KZn4AsO3 (P-6m2)

This crystal was derived from KZn4PO3 (P-6m2; itself a randomly generated crystal) by replacing P by As.

How was it computed?
VASP relaxed the cell in PBE, with PBE PAW potentials (O, K_sv, Zn, As), a 520 eV cutoff, Gaussian smearing of 0.02 eV. That geometry also served for r2SCAN (VASP). A copy was also relaxed with the machine-learned potential MACE-MPA-0.

Computing times, on virtual CPUs of a shared server
Method | k-points | One run
PBE (VASP) | 5×5×6 | 80 s on 1 CPU
r2SCAN (VASP) | 5×5×6 | 10 min on 1 CPU
MACE-MPA-0 | n/a | under 1 s on 1 CPU
One run is the wall time to compute the 9-atom cell from scratch, at fixed geometry with those k-points, plus any analysis of its bands, orbitals and charges, which differs between methods.

A machine-learned potential finds that this structure, once disturbed, distorts and gains at least 15 meV per atom.

Where are the atoms?
The crystal is hexagonal (P-6m2). Its primitive cell in JSON:
{"lattice_angstrom": [[6.4915, 0.0, 0.0], [-3.2458, 5.6218, 0.0], [0.0, 0.0, 4.2169]], "species": ["O", "O", "O", "As", "K", "Zn", "Zn", "Zn", "Zn"], "fractional": [[0.5043, 0.0085, 0.0], [0.9915, 0.4957, 0.0], [0.5043, 0.4957, 0.0], [0.0, 0.0, 0.5], [0.6667, 0.3333, 0.5], [0.8546, 0.1454, 0.0], [0.2907, 0.1454, 0.0], [0.8546, 0.7093, 0.0], [0.3333, 0.6667, 0.0]]}

What is known of its stability?
At 0 K, MACE-MPA-0 finds it unstable, with imaginary vibration at the zone centre (down to 34i cm⁻¹).

What does the calculation predict?
Method | Band gap (eV) | Formation energy (eV/atom) | Volume per atom (Å³) | Bulk modulus (GPa)
PBE | 0.00 | −0.937 | 17.10 | n/a
MACE-MPA-0 | n/a | −1.061 | 17.26 | 60
r2SCAN | 0.25 | n/a | n/a | n/a

It has no band gap in PBE.